Relaxed surfaces of Sc2Cu3Al5 (Cmc21)

Miller indices refer to the conventional cell with roughly a = 4.1 Å, b = 24.0 Å, c = 6.6 Å. A slab's termination, or an adsorbate's site, needn't be the most stable one. Unless it was free, the lattice is the bulk crystal's, which may come from another functional.

A (010) slab (10 Al, 6 Cu and 4 Sc atoms), relaxed in r2SCAN with the first 7 atoms held:
20
Lattice="4.0547 0 0 0 6.5177 0 0 0 25.6241" pbc="T T F"
Sc 2.027 3.054 11.052
Al 2.027 6.451 12.272
Cu 0 1.657 12.62
Al 0 4.176 12.865
Al 2.027 2.153 13.934
Cu 2.027 4.687 14.108
Sc 0 6.511 14.75
Sc 0 6.28 7.593
Al 2.027 1.682 8.212
Al 2.027 4.339 8.196
Cu 0 3.009 8.605
Cu 2.027 6.262 9.796
Al 0 1.112 10.228
Al 0 4.922 10.2
Sc 0 3.251 15.724
Cu 2.027 1.386 16.272
Al 2.027 5.484 16.647
Al 0 0.858 17.548
Al 2.027 3.166 17.939
Cu 0 4.786 17.879

A (010) slab (10 Al, 6 Cu and 4 Sc atoms), relaxed in r2SCAN:
20
Lattice="4.0547 0 0 0 6.5177 0 0 0 25.772" pbc="T T F"
Al 2.027 4.331 7.541
Cu 0 5.436 8.252
Al 2.027 0.361 8.393
Sc 0 2.556 8.377
Al 0 0.338 10.233
Cu 2.027 2.08 10.211
Al 2.027 4.6 10.344
Al 0 2.67 11.504
Cu 0 5.097 11.884
Sc 2.027 0.431 12.446
Sc 2.027 3.69 13.326
Cu 0 1.838 13.888
Al 0 5.929 14.268
Al 2.027 1.341 15.428
Al 0 3.597 15.539
Cu 2.027 5.339 15.561
Al 2.027 3.62 17.379
Sc 0 5.815 17.395
Cu 0 2.177 17.52
Al 2.027 1.072 18.231

A (041) slab (30 Al, 18 Cu and 12 Sc atoms), relaxed in r2SCAN with the first 20 atoms held:
60
Lattice="4.0547 0 0 -2.0273 17.6803 0 0 0 27.6557" pbc="T T F"
Sc 0 13.139 11.853
Cu 2.027 11.049 12.066
Sc 2.027 8.384 12.512
Al 2.027 15.095 12.512
Al 0 3.624 12.794
Al 0 6.383 13.069
Cu 0 16.348 13.078
Al 2.027 1.121 13.29
Al 0 10.528 13.37
Cu 2.027 5.13 13.702
Al 2.027 12.742 13.948
Al 2.027 17.015 14.334
Cu 0 1.795 14.489
Cu 0 8.369 14.652
Al 2.027 3.104 15.044
Al 0 14.819 15.048
Al 2.027 7.153 15.224
Cu 0 12.278 15.209
Sc 2.027 10.147 15.412
Sc 0 5.1 15.802
Sc 0 8.462 7.681
Al 2.027 10.451 7.69
Cu 2.027 6.485 7.947
Sc 2.027 3.638 8.193
Al 0 1.61 8.645
Cu 0 11.398 8.561
Al 2.027 16.622 8.828
Al 0 5.712 8.89
Al 0 13.822 8.864
Cu 2.027 0.379 9.277
Al 2.027 8.215 9.667
Al 2.027 12.09 9.82
Cu 2.027 14.57 10.078
Cu 0 3.599 10.233
Al 0 10.059 10.647
Al 0 15.943 10.621
Al 2.027 2.393 10.829
Cu 0 7.475 10.773
Sc 2.027 5.409 11.001
Sc 0 0.343 11.459
Sc 2.027 0.235 16.181
Cu 2.027 15.873 16.517
Al 0 2.243 16.944
Sc 2.027 13.184 16.882
Al 0 8.372 17.198
Al 0 11.169 17.422
Cu 2.027 3.562 17.456
Al 2.027 5.97 17.771
Al 0 15.257 17.767
Cu 2.027 9.893 18.097
Al 2.027 17.553 18.389
Al 0 4.246 18.769
Al 2.027 1.687 18.914
Cu 0 6.679 18.981
Cu 0 13.105 19.037
Cu 0 16.967 19.502
Al 2.027 7.838 19.588
Al 2.027 11.903 19.559
Sc 2.027 14.889 19.732
Sc 0 9.804 19.992

A (100) slab (60 Al, 36 Cu and 24 Sc atoms), relaxed in r2SCAN:
120
Lattice="6.5177 0 0 0 23.8889 0 0 0 25.0366" pbc="T T F"
Al 1.032 2.329 7.323
Al 1.687 4.98 7.337
Al 4.946 18.909 7.337
Al 4.291 21.56 7.323
Sc 3.28 0.385 7.439
Al 4.309 4.961 7.411
Cu 6.263 6.482 7.437
Al 2.059 10.61 7.361
Cu 4.611 10.826 7.433
Cu 1.353 13.063 7.433
Al 5.318 13.279 7.361
Cu 3.004 17.407 7.437
Al 1.05 18.928 7.411
Sc 0.021 23.504 7.439
Cu 5.048 2.547 7.494
Sc 2.968 7.713 7.462
Sc 6.227 16.176 7.462
Cu 1.789 21.342 7.494
Al 6.389 8.904 7.679
Al 3.13 14.985 7.679
Al 3.19 2.988 9.391
Al 4.915 6.901 9.431
Al 4.19 9.545 9.448
Sc 6.486 11.505 9.397
Sc 3.227 12.384 9.397
Al 0.931 14.344 9.448
Al 1.656 16.988 9.431
Al 6.449 20.901 9.391
Cu 1.468 1.128 9.464
Al 5.453 1.262 9.49
Sc 6.336 4.153 9.464
Cu 2.948 5.449 9.508
Al 1.042 6.963 9.475
Cu 1.665 9.337 9.485
Cu 4.924 14.552 9.485
Al 4.301 16.926 9.475
Cu 6.207 18.44 9.508
Sc 3.077 19.736 9.464
Al 2.194 22.627 9.49
Cu 4.727 22.761 9.464
Sc 3.281 0.484 11.52
Al 0.948 2.348 11.522
Cu 4.941 2.605 11.479
Al 1.668 5.009 11.519
Al 4.311 4.961 11.503
Cu 6.225 6.507 11.49
Sc 3.031 7.76 11.515
Al 6.461 8.994 11.481
Al 2.159 10.654 11.499
Cu 4.692 10.832 11.461
Cu 1.433 13.057 11.461
Al 5.418 13.235 11.499
Al 3.202 14.895 11.481
Sc 6.29 16.129 11.515
Cu 2.966 17.382 11.49
Al 1.052 18.928 11.503
Al 4.927 18.88 11.519
Cu 1.682 21.284 11.479
Al 4.207 21.541 11.522
Sc 0.022 23.404 11.52
Al 5.418 1.291 13.538
Sc 6.29 4.184 13.522
Cu 2.966 5.438 13.547
Al 4.927 6.935 13.518
Al 1.052 6.984 13.534
Al 4.207 9.597 13.515
Sc 0.022 11.46 13.516
Sc 3.281 12.429 13.516
Al 0.948 14.292 13.515
Al 4.311 16.905 13.534
Al 1.668 16.953 13.518
Cu 6.225 18.451 13.547
Sc 3.031 19.705 13.522
Al 2.159 22.598 13.538
Cu 1.433 1.112 13.576
Al 3.202 2.95 13.555
Cu 1.682 9.339 13.558
Cu 4.941 14.549 13.558
Al 6.461 20.939 13.555
Cu 4.692 22.777 13.576
Cu 6.207 6.496 15.529
Al 2.194 10.682 15.547
Al 5.453 13.207 15.547
Cu 2.948 17.393 15.529
Sc 3.227 0.439 15.64
Al 0.931 2.4 15.589
Cu 4.924 2.608 15.552
Al 1.656 5.044 15.606
Al 4.301 4.981 15.561
Sc 3.077 7.791 15.572
Al 6.449 8.957 15.645
Cu 4.727 10.816 15.572
Cu 1.468 13.072 15.572
Al 3.19 14.932 15.645
Sc 6.336 16.097 15.572
Al 4.915 18.845 15.606
Al 1.042 18.908 15.561
Cu 1.665 21.281 15.552
Al 4.19 21.489 15.589
Sc 6.486 23.45 15.64
Al 3.13 3.04 17.358
Al 6.389 20.849 17.358
Cu 1.789 9.397 17.543
Cu 5.048 14.491 17.543
Cu 1.353 1.118 17.604
Sc 6.227 4.231 17.575
Cu 3.004 5.462 17.599
Al 1.05 6.984 17.626
Sc 0.021 11.56 17.598
Sc 3.28 12.329 17.598
Al 4.309 16.905 17.626
Cu 6.263 18.427 17.599
Sc 2.968 19.658 17.575
Cu 4.611 22.771 17.604
Al 5.318 1.334 17.676
Al 4.946 6.964 17.7
Al 4.291 9.616 17.713
Al 1.032 14.273 17.713
Al 1.687 16.925 17.7
Al 2.059 22.555 17.676

A (001) slab (20 Al, 12 Cu and 8 Sc atoms), relaxed in r2SCAN with the first 15 atoms held:
40
Lattice="4.0547 0 0 -2.0273 11.9445 0 0 0 27.0114" pbc="T T F"
Cu 2.027 1.115 11.219
Cu 2.027 9.342 11.448
Al 0 5.007 11.474
Al 0 10.655 11.945
Cu 2.027 5.436 12.781
Sc 0 7.773 12.846
Sc 0 0.474 13.044
Al 2.027 2.951 12.983
Al 2.027 9.586 13.968
Al 0 4.96 14.12
Cu 0 10.829 14.478
Cu 0 2.603 14.707
Al 2.027 6.937 14.732
Al 2.027 1.289 15.204
Cu 0 6.508 16.039
Al 0 4.907 7.63
Al 2.027 6.678 7.967
Al 2.027 9.251 7.993
Cu 0 10.75 8.21
Cu 0 2.597 8.285
Al 2.027 1.31 8.632
Cu 0 6.457 9.494
Sc 2.027 4.138 9.56
Sc 2.027 11.549 9.783
Al 0 8.911 9.941
Al 0 2.34 10.76
Al 2.027 6.992 10.755
Sc 2.027 4.216 16.032
Al 0 9.016 16.268
Sc 2.027 11.466 16.302
Al 0 2.402 17.17
Al 2.027 7.078 17.338
Cu 2.027 1.104 17.75
Cu 2.027 9.42 18.08
Al 0 4.967 18.18
Al 0 10.676 18.516
Al 2.027 3.199 19.017
Sc 0 7.788 19.166
Cu 2.027 5.655 19.275
Sc 0 0.502 19.417

A (021) slab (20 Al, 12 Cu and 8 Sc atoms), relaxed in r2SCAN with the first 14 atoms held:
40
Lattice="4.0547 0 0 -2.0273 13.607 0 0 0 26.3388" pbc="T T F"
Cu 2.027 10.555 11.073
Cu 0 3.078 11.44
Al 2.027 8.204 11.687
Sc 2.027 5.124 11.916
Al 2.027 2.163 12.506
Cu 0 13.312 13.02
Sc 0 9.847 13.051
Al 0 6.762 13.171
Al 2.027 11.976 13.167
Al 0 4.07 13.769
Cu 2.027 7.764 14.113
Sc 0 1.142 14.314
Cu 2.027 3.224 14.812
Al 2.027 10.017 15.108
Al 0 3.301 7.798
Al 0 0.806 8.069
Cu 2.027 4.551 8.552
Sc 2.027 11.584 8.658
Cu 0 13.492 9.039
Al 2.027 6.87 9.354
Al 2.027 2.387 9.738
Al 0 4.985 9.783
Al 0 9.439 9.853
Cu 0 7.18 10.767
Al 0 11.901 10.893
Sc 0 0.359 10.988
Al 2.027 5.686 15.419
Al 0 12.4 15.389
Al 0 8.025 15.478
Al 2.027 1.381 16.507
Cu 0 10.197 16.624
Sc 0 3.628 16.749
Cu 2.027 13.48 16.686
Cu 0 6.285 17.172
Sc 2.027 8.145 17.443
Al 2.027 11.139 17.518
Al 2.027 5.244 18.121
Cu 2.027 2.787 18.516
Sc 0 12.851 18.484
Al 0 1.386 18.638

A (061) slab (40 Al, 24 Cu and 16 Sc atoms), relaxed in r2SCAN with the first 39 atoms held:
80
Lattice="4.0547 0 0 -2.0273 22.9127 0 0 0 29.9035" pbc="T T F"
Sc 0 0.241 11.798
Al 0 9.061 11.928
Al 2.027 12.897 11.899
Al 2.027 2.51 12.228
Sc 0 15.001 12.26
Al 0 4.793 12.37
Al 0 21.297 12.729
Al 2.027 7.043 13.05
Al 0 18.536 12.99
Sc 2.027 10.343 13.635
Cu 2.027 20.189 13.591
Cu 2.027 4.581 13.697
Cu 2.027 0.637 13.901
Al 0 12.389 13.905
Al 2.027 16.176 13.957
Cu 0 8.333 14.245
Cu 2.027 13.727 14.221
Sc 0 2.528 14.305
Al 2.027 22.466 14.696
Cu 0 17.067 15.005
Sc 0 5.803 15.195
Al 0 14.623 15.325
Al 2.027 18.459 15.297
Al 2.027 8.072 15.625
Sc 0 20.563 15.658
Al 0 10.355 15.768
Al 2.027 3.947 16.127
Al 2.027 1.185 16.387
Al 2.027 12.605 16.447
Cu 0 2.838 16.989
Sc 2.027 15.905 17.033
Cu 2.027 10.143 17.094
Cu 2.027 6.199 17.299
Al 0 17.951 17.303
Al 2.027 21.738 17.355
Cu 0 13.895 17.643
Cu 2.027 19.289 17.619
Sc 0 8.09 17.702
Al 0 5.115 18.093
Cu 2.027 20.275 7.56
Sc 2.027 17.679 8.462
Al 0 19.957 8.713
Al 2.027 22.28 9.001
Al 0 15.783 9.298
Al 2.027 1.482 9.812
Al 0 13.186 9.948
Cu 2.027 14.691 10.138
Sc 2.027 4.844 10.349
Cu 0 21.938 10.306
Al 0 6.884 10.355
Cu 0 18.052 10.445
Al 2.027 10.494 10.555
Cu 0 2.799 10.75
Cu 2.027 8.081 10.82
Sc 2.027 19.948 10.895
Al 2.027 16.967 11.293
Cu 0 11.48 11.617
Cu 0 22.579 18.435
Sc 0 11.366 18.564
Al 0 1.095 18.743
Al 0 20.098 18.822
Sc 2.027 3.216 19.031
Al 2.027 13.593 19.04
Al 0 15.899 19.218
Al 2.027 9.503 19.469
Al 2.027 17.881 19.542
Al 2.027 6.743 19.766
Sc 2.027 21.466 20.31
Cu 0 8.385 20.371
Cu 2.027 15.594 20.439
Cu 2.027 11.709 20.691
Al 2.027 0.551 20.814
Al 0 4.293 20.871
Cu 0 1.853 21.076
Sc 0 13.576 21.065
Al 0 10.621 21.437
Cu 2.027 5.353 21.77
Al 2.027 2.929 22.062
Al 0 6.593 22.133
Sc 2.027 8.599 22.233

A (151) slab (40 Al, 24 Cu and 16 Sc atoms), relaxed in r2SCAN with the first 29 atoms held:
80
Lattice="7.676 0 0 -2.3215 14.7225 0 0 0 26.2147" pbc="T T F"
Al 0.578 14.018 11.54
Sc 4.903 1.393 11.645
Al 0.132 2.394 11.651
Al 2.921 3.643 11.746
Al 5.923 4.428 11.671
Al 0.283 6.713 11.936
Al 1.874 9.134 11.957
Cu -0.915 12.099 11.956
Al 4.227 11.343 12.41
Sc 5.349 14.34 12.488
Cu 2.283 1.47 12.635
Cu 2.729 13.377 12.727
Cu 5.75 6.506 13.036
Sc -0.799 9.389 13.034
Al 4.121 8.355 13.119
Al 1.224 11.52 13.178
Cu 6.316 2.606 13.602
Al 3.57 5.556 13.622
Sc 0.897 4.454 13.721
Cu 1.912 7.376 13.663
Al -1.564 12.005 14.333
Al 5.666 0.381 14.444
Sc 0.44 14.102 14.438
Al 0.779 1.63 14.539
Al 3.781 2.415 14.464
Al 5.817 4.7 14.729
Cu 4.619 10.086 14.749
Al -0.268 7.122 14.75
Al 2.085 9.33 15.203
Cu 2.23 10.801 7.657
Al 0.434 12.491 7.691
Al 0.094 9.706 7.957
Cu -1.635 11.335 8.018
Cu 2.983 6.595 8.248
Sc 5.108 8.595 8.257
Al 5.113 1.234 8.765
Sc 7.116 3.358 8.892
Al 2.266 4.334 8.882
Al 5.262 5.655 8.933
Al 0.376 6.352 9.058
Al 2.365 8.796 9.055
Al 3.998 11.27 9.18
Cu 1.298 14.103 9.19
Al -1.352 13.302 9.629
Sc 2.174 1.57 9.655
Cu 4.449 3.483 9.776
Cu 7.248 0.728 9.886
Cu 0.207 8.553 10.211
Al -1.417 10.403 10.309
Sc 1.376 11.407 10.352
Al 3.439 13.58 10.38
Al 5.723 7.594 10.845
Cu 4.024 9.398 10.842
Cu 0.763 4.611 10.877
Sc 3.064 6.487 10.911
Sc 3.172 12.317 15.344
Cu 5.442 14.145 15.362
Cu 0.573 11.398 15.517
Cu 3.648 4.526 15.823
Al 1.969 6.324 15.828
Sc 4.694 7.358 15.751
Al -0.946 9.552 15.944
Cu 4.153 0.702 16.458
Sc 6.487 2.495 16.464
Al 1.548 3.399 16.474
Cu -0.142 5.219 16.517
Al 1.574 0.604 17.009
Al 3.94 9.92 17.256
Sc -1.696 12.147 17.27
Al 1.038 13.213 17.324
Al 3.914 14.424 17.306
Cu 2.366 8.014 17.526
Al 3.822 2.786 17.637
Al -0.181 7.418 17.646
Al 5.388 5.079 17.653
Sc 1.011 10.333 18.005
Cu 3.2 12.156 17.96
Cu 6.11 9.336 18.226
Sc 2.562 5.42 18.364
Al 4.569 7.513 18.68

A (011) slab (40 Al, 24 Cu and 16 Sc atoms), relaxed in r2SCAN with the first 31 atoms held:
80
Lattice="4.0547 0 0 0 24.7621 0 0 0 27.2265" pbc="T T F"
Cu 0 1.232 11.389
Sc 2.027 18.968 11.376
Cu 0 5.35 11.646
Cu 0 12.117 11.56
Cu 0 16.697 11.928
Al 0 21.013 11.981
Cu 2.027 22.346 12.147
Al 2.027 0.095 12.214
Sc 2.027 3.112 12.324
Al 2.027 6.162 12.813
Cu 2.027 8.59 12.759
Al 0 14.353 12.778
Al 0 9.989 12.893
Al 2.027 16.59 13.346
Al 0 18.658 13.416
Sc 2.027 11.978 13.489
Sc 0 23.446 13.738
Al 0 1.659 13.884
Al 0 4.416 13.924
Al 2.027 21.04 14.332
Sc 0 7.445 14.52
Cu 2.027 14.47 14.533
Cu 2.027 0.594 14.704
Cu 2.027 18.589 14.79
Cu 2.027 5.173 15.072
Al 2.027 9.49 15.125
Cu 0 10.823 15.291
Al 0 13.334 15.358
Sc 0 16.351 15.468
Al 2.027 2.829 15.922
Cu 0 21.829 15.903
Al 0 2.633 7.571
Sc 0 21.778 7.592
Al 0 0.05 7.743
Al 2.027 19.285 8.255
Sc 0 5.705 8.39
Cu 2.027 12.912 8.382
Cu 2.027 23.577 8.413
Cu 2.027 16.72 8.489
Cu 2.027 3.585 8.636
Al 0 11.716 8.961
Al 2.027 7.794 9.068
Cu 0 9.158 9.075
Sc 0 14.626 9.289
Al 0 17.627 9.427
Al 2.027 1.182 9.603
Cu 0 20.068 9.638
Al 2.027 21.484 9.784
Al 0 3.319 10.15
Al 2.027 5.371 10.298
Sc 0 23.482 10.372
Sc 2.027 10.306 10.583
Al 2.027 15.956 10.769
Al 2.027 13.217 10.852
Al 0 7.784 11.199
Al 0 19.409 15.921
Al 2.027 23.205 16.001
Al 0 5.097 16.461
Al 2.027 7.2 16.607
Sc 0 0.477 16.734
Sc 2.027 11.865 16.904
Al 2.027 14.858 16.964
Al 2.027 17.62 17.077
Al 0 9.431 17.487
Sc 2.027 20.646 17.599
Cu 0 3.028 17.73
Cu 0 13.827 17.872
Cu 0 6.957 18.063
Cu 0 18.407 18.156
Al 0 22.689 18.295
Cu 2.027 24.088 18.306
Al 2.027 1.807 18.428
Sc 2.027 4.87 18.431
Al 0 16.082 18.734
Cu 2.027 10.345 19.032
Al 2.027 7.94 19.172
Al 0 11.65 19.175
Sc 2.027 13.607 19.642
Al 2.027 18.313 19.646
Al 0 20.256 19.682

A (043) slab (60 Al, 36 Cu and 24 Sc atoms), relaxed in r2SCAN with the first 42 atoms held:
120
Lattice="4.0547 0 0 -2.0273 38.1307 0 0 0 27.0667" pbc="T T F"
Cu 0 31.816 11.45
Cu 0 27.69 11.533
Al 2.027 2.75 11.836
Al 2.027 17.619 11.756
Al 2.027 14.869 11.943
Sc 2.027 11.892 12.043
Al 2.027 7.094 12.117
Sc 2.027 20.688 12.1
Al 0 5.027 12.217
Sc 2.027 29.642 12.31
Cu 2.027 35.137 12.292
Al 0 36.541 12.31
Al 2.027 26.625 12.449
Al 0 22.775 12.534
Al 2.027 32.721 12.546
Cu 2.027 24.118 12.589
Sc 0 0.443 12.74
Al 0 9.543 12.833
Cu 0 13.875 12.847
Cu 0 18.469 12.837
Cu 0 7.138 13.492
Cu 0 3.012 13.575
Al 0 31.072 13.797
Al 0 16.203 13.878
Al 0 28.321 13.984
Sc 0 25.345 14.084
Sc 0 34.141 14.141
Al 0 20.547 14.159
Cu 2.027 10.459 14.334
Al 2.027 18.48 14.259
Sc 2.027 4.964 14.352
Al 0 11.864 14.351
Al 2.027 1.948 14.491
Al 2.027 8.043 14.588
Al 2.027 36.228 14.576
Cu 0 37.571 14.631
Sc 2.027 13.896 14.781
Al 2.027 22.996 14.875
Cu 2.027 27.328 14.889
Cu 2.027 31.922 14.879
Cu 2.027 20.591 15.533
Cu 2.027 16.465 15.617
Al 0 28.785 7.608
Cu 0 0.846 7.67
Al 0 14.235 8.02
Al 0 17.906 7.958
Al 0 26.228 7.987
Al 2.027 16.127 8.145
Sc 0 23.213 8.08
Sc 0 31.908 8.178
Al 0 37.851 8.207
Cu 2.027 8.127 8.291
Al 0 9.526 8.312
Sc 2.027 2.634 8.397
Al 2.027 5.648 8.35
Sc 2.027 11.621 8.613
Cu 2.027 29.813 8.588
Cu 0 35.357 8.592
Al 2.027 34.028 8.694
Cu 2.027 25.056 8.757
Al 2.027 20.794 8.916
Cu 2.027 18.296 9.29
Cu 2.027 14.18 9.522
Al 0 4.273 9.552
Al 2.027 27.499 9.761
Sc 2.027 36.679 9.983
Al 0 1.528 10.066
Sc 0 7.188 10.066
Al 0 29.671 10.124
Al 2.027 31.717 10.108
Cu 0 21.673 10.267
Al 2.027 23.081 10.296
Al 0 13.14 10.434
Sc 0 16.186 10.438
Al 0 19.246 10.38
Al 2.027 9.327 10.482
Cu 0 10.677 10.546
Sc 0 25.101 10.719
Cu 2.027 0.437 10.76
Cu 2.027 5.012 10.793
Al 0 34.202 10.82
Al 0 6.387 15.92
Al 2.027 29.68 15.884
Al 0 3.631 15.969
Sc 0 0.631 16.149
Sc 0 9.393 16.135
Al 2.027 34.078 16.239
Sc 0 18.453 16.325
Al 0 31.984 16.266
Cu 0 23.878 16.354
Al 2.027 25.298 16.363
Al 0 15.399 16.483
Al 2.027 11.506 16.589
Al 0 21.482 16.601
Cu 0 12.928 16.705
Cu 2.027 2.674 16.94
Cu 2.027 7.357 16.948
Sc 0 27.428 16.892
Al 0 36.391 16.946
Al 2.027 5.011 17.614
Cu 0 30.03 17.701
Cu 0 33.97 17.708
Al 2.027 17.152 18.052
Al 2.027 19.921 18.067
Sc 2.027 22.887 18.134
Sc 2.027 14.119 18.178
Sc 2.027 31.913 18.248
Al 2.027 0.636 18.422
Al 2.027 9.373 18.415
Cu 2.027 37.435 18.402
Al 0 7.047 18.534
Al 2.027 28.864 18.481
Al 0 11.352 18.563
Al 0 24.972 18.593
Cu 2.027 26.374 18.583
Sc 0 2.648 18.735
Al 2.027 35.045 18.727
Cu 0 16.076 18.78
Cu 0 20.966 18.936
Cu 0 9.179 19.631

A (111) slab (30 Al, 18 Cu and 12 Sc atoms), relaxed in r2SCAN with the first 20 atoms held:
60
Lattice="7.676 0 0 1.0709 12.0679 0 0 0 24.7052" pbc="T T F"
Cu 2.283 1.242 10.858
Al 3.97 10.875 10.894
Sc 4.735 7.955 10.954
Cu 6.316 2.697 11.19
Al 5.817 5.075 11.219
Al 1.979 7.078 11.508
Sc 1.065 11.6 11.585
Al 3.781 2.926 12.042
Cu 2.478 9.367 12.151
Cu 6.121 10.856 12.243
Cu 3.609 5.401 12.29
Cu 7.447 6.462 12.443
Al 0.779 2.265 12.472
Al 7.619 8.907 12.904
Al 5.666 1.114 12.966
Al 1.428 4.829 13.249
Sc 2.761 0.224 13.424
Al 5.266 6.739 13.525
Al 4.617 9.419 13.503
Sc 6.431 3.899 13.848
Al 6.261 11.231 7.539
Cu 4.856 1.607 7.73
Al 7.825 5.601 7.847
Sc 7.073 8.469 7.764
Cu 0.88 3.232 8.01
Al 3.97 7.691 8.102
Sc 2.247 0.105 8.234
Al 5.99 3.6 8.836
Cu 5.674 6.091 8.8
Cu 4.676 9.87 8.751
Cu 8.352 11.268 8.794
Al 3.126 2.807 9.037
Cu 1.814 6.988 8.956
Al 7.713 1.531 9.486
Al 2.136 9.381 9.515
Al 3.542 5.371 9.711
Sc 4.902 0.667 10.074
Al 6.812 9.906 10.147
Al 7.393 7.187 10.171
Sc 0.97 4.351 10.47
Cu 0.079 0.763 14.339
Sc 2.568 7.462 14.256
Al 1.807 10.364 14.321
Cu 4.171 2.263 14.55
Al 3.688 4.666 14.559
Al 7.549 6.54 15.031
Sc 6.574 11.091 15.017
Al 1.63 2.494 15.282
Cu 7.94 8.887 15.613
Cu 3.982 10.448 15.691
Cu 1.554 4.882 15.786
Cu 5.362 5.846 15.935
Al 5.355 8.34 15.916
Al 6.143 1.722 16.012
Al 3.489 0.728 16.401
Al 7.069 4.176 16.703
Sc 1.83 11.826 16.728
Al 2.417 8.974 16.829
Al 3.198 6.372 16.929
Sc 4.051 3.54 17.031

A (131) slab (40 Al, 24 Cu and 16 Sc atoms), relaxed in r2SCAN with the first 29 atoms held:
80
Lattice="7.676 0 0 3.2127 13.013 0 0 0 27.2668" pbc="T T F"
Al 3.366 12.706 11.449
Al 8.065 5.455 11.499
Al 5.062 4.705 11.741
Sc 9.018 10.594 11.766
Al 2.274 3.464 11.916
Sc 7.045 2.486 12.125
Al 6.263 9.602 12.071
Cu 7.892 7.779 12.387
Al 5.041 0.415 12.473
Cu 4.054 8.763 12.812
Cu 4.425 2.774 13.075
Al 5.712 6.976 13.163
Sc 2.136 0.933 13.329
Cu 6.761 11.643 13.291
Sc 3.039 5.921 13.497
Cu 7.192 0.043 13.77
Cu 8.457 4.091 13.777
Al 9.55 8.747 13.929
Al 4.227 11.002 13.897
Al 7.959 6.378 14.428
Al 8.9 11.339 14.61
Al 5.923 4.089 14.659
Al 2.921 3.339 14.901
Sc 6.877 9.227 14.926
Al 7.808 2.098 15.076
Al 4.121 8.236 15.231
Sc 4.903 1.119 15.285
Cu 5.75 6.413 15.547
Al 6.112 12.062 15.633
Cu 3.986 2.671 7.701
Al 6.042 11.561 7.708
Cu 5.046 6.972 7.771
Al 4.961 0.393 7.936
Al 4.459 9.316 8.036
Al 2.233 1.035 8.274
Al 7.381 6.075 8.635
Al 2.468 6.806 8.622
Sc 3.427 11.954 8.711
Al 4.448 4.842 8.769
Al 8.348 10.925 8.842
Sc 1.612 3.874 8.932
Al 7.111 1.798 9.142
Cu 2.366 9.232 9.202
Cu 6.18 10.117 9.68
Cu 6.609 4.112 9.872
Al 7.86 8.369 9.899
Sc 4.262 2.306 10.211
Cu 8.931 12.975 10.202
Sc 5.226 7.32 10.348
Cu 1.608 1.442 10.602
Al 6.388 12.408 10.63
Cu 2.933 5.454 10.678
Al 4.019 10.1 10.773
Al 2.419 7.782 11.264
Cu 1.908 7.375 16.029
Cu 2.264 1.387 16.228
Al 3.544 5.57 16.366
Cu 4.62 10.277 16.448
Sc 3.196 12.589 16.503
Sc 8.512 4.558 16.57
Al 9.797 9.723 16.801
Cu 6.323 2.719 16.933
Cu 8.203 11.681 16.946
Al 7.469 7.427 17.298
Al 5.813 5.046 17.538
Al 3.732 2.8 17.702
Al 6.628 9.986 17.899
Sc 4.672 7.774 18.015
Al 0.775 1.987 18.07
Al 5.554 0.758 18.288
Sc 5.986 12.839 18.417
Al 2.039 6.554 18.525
Cu 3.801 4.93 18.838
Al 4.061 10.646 18.868
Cu 7.502 5.691 19.111
Cu 2.445 8.823 19.121
Cu 3.275 12.979 19.222
Sc 8.936 11.182 19.411
Al 1.622 4.026 19.515
Sc 6.33 3.228 19.582
